Relaxed structures: Pm-3m LaPd3(100) on Fm-3m TaN(100)

1 cell of LaPd3(100) on 2 of TaN(100), with [001] along [001]; the film is strained by +4.9% and +4.9% in the plane and −4.7% along its normal. The learned potential PET-MAD placed the film on the substrate, for up to three pairs of terminations. DFT then relaxed up to 6 Å on each side of the interface, with the rest of the substrate held and the rest of the film rigid, and the same atoms of each slab alone.

The interface (3 La, 12 N, 9 Pd and 12 Ta atoms), relaxed in r2SCAN+rVV10:
36
Lattice="3.1032 3.1032 0 -3.1032 3.1032 0 0 0 38.4" pbc="T T F"
N -0.277 3.003 7.465
N 2.826 3.003 7.465
Ta 1.272 1.448 7.826
Ta 1.272 4.551 7.826
Ta -0.238 3.025 9.752
Ta 2.865 3.025 9.752
N 1.314 1.476 10.003
N 1.314 4.58 10.003
N -0.301 3.011 12.006
N 2.802 3.011 12.006
Ta 1.259 1.462 12.218
Ta 1.259 4.565 12.218
Ta -0.13 5.979 14.2
N 1.163 1.581 14.316
N 1.459 4.388 14.322
Ta -0.356 3.102 14.37
Ta -1.709 4.446 16.41
Ta 1.243 4.612 16.432
N 2.775 3.064 16.457
N -0.171 2.92 16.669
N 1.312 1.431 18.555
Ta 2.896 2.95 18.621
N 1.345 4.503 18.584
Ta -0.246 2.991 18.952
Pd 1.291 1.455 20.773
Pd 1.318 4.532 20.794
Pd -0.223 2.968 22.8
La 2.878 2.969 22.824
Pd 1.326 1.417 24.797
Pd 1.325 4.524 24.795
Pd -0.226 2.973 26.749
La 2.871 2.974 26.764
Pd 1.333 1.421 28.789
Pd 1.326 4.53 28.788
Pd -0.218 2.97 30.458
La 2.88 2.975 30.852

The strained slab of Pm-3m LaPd3(100) alone (3 La and 9 Pd atoms), relaxed in r2SCAN+rVV10:
12
Lattice="3.1032 3.1032 0 -3.1032 3.1032 0 0 0 23.04" pbc="T T F"
Pd 1.293 1.449 6.606
Pd 1.3 4.557 6.606
La 2.847 2.998 8.384
Pd -0.254 3.001 8.498
Pd 1.296 1.447 10.44
Pd 1.297 4.554 10.44
Pd -0.253 3 12.346
La 2.844 3.001 12.361
Pd 1.306 1.448 14.386
Pd 1.299 4.556 14.385
Pd -0.245 2.997 16.055
La 2.853 3.002 16.449

The interface (3 La, 12 N, 9 Pd and 12 Ta atoms), relaxed in r2SCAN+rVV10:
36
Lattice="3.1032 3.1032 0 -3.1032 3.1032 0 0 0 38.4" pbc="T T F"
N -0.277 3.003 7.379
N 2.826 3.003 7.379
Ta 1.272 1.448 7.74
Ta 1.272 4.551 7.74
Ta -0.238 3.025 9.665
Ta 2.865 3.025 9.665
N 1.314 1.476 9.916
N 1.314 4.58 9.916
N -0.301 3.011 11.92
N 2.802 3.011 11.92
Ta 1.259 1.462 12.131
Ta 1.259 4.565 12.131
Ta -0.06 3.112 14.121
Ta -0.036 5.998 14.109
N 1.593 4.544 14.344
N 1.397 1.465 14.351
N -0.171 3.098 16.357
N -0.093 6.048 16.366
Ta 1.48 4.542 16.532
Ta 1.347 1.5 16.607
Ta -0.033 2.925 18.528
Ta 2.958 3.075 18.56
N -1.591 4.515 18.843
N 1.399 4.6 18.754
Pd 1.835 4.208 21.376
La -1.363 4.296 21.357
Pd 0.204 2.724 23.293
Pd 0.234 5.794 23.295
La -1.365 4.284 25.32
Pd 1.741 4.282 25.28
Pd 0.185 2.732 27.22
Pd 0.183 5.836 27.221
Pd 1.737 4.284 29.159
La -1.361 4.286 29.289
Pd 0.185 2.735 31.047
Pd 0.184 5.839 31.046

The strained slab of Pm-3m LaPd3(100) alone (3 La and 9 Pd atoms), relaxed in r2SCAN+rVV10:
12
Lattice="3.1032 3.1032 0 -3.1032 3.1032 0 0 0 23.04" pbc="T T F"
La -1.546 4.372 6.663
Pd 1.559 4.371 7.039
Pd 0.007 2.82 8.684
Pd 0.007 5.921 8.684
La -1.546 4.37 10.709
Pd 1.558 4.371 10.679
Pd 0.006 2.819 12.619
Pd 0.005 5.923 12.62
Pd 1.558 4.371 14.557
La -1.54 4.373 14.688
Pd 0.007 2.822 16.445
Pd 0.005 5.926 16.445
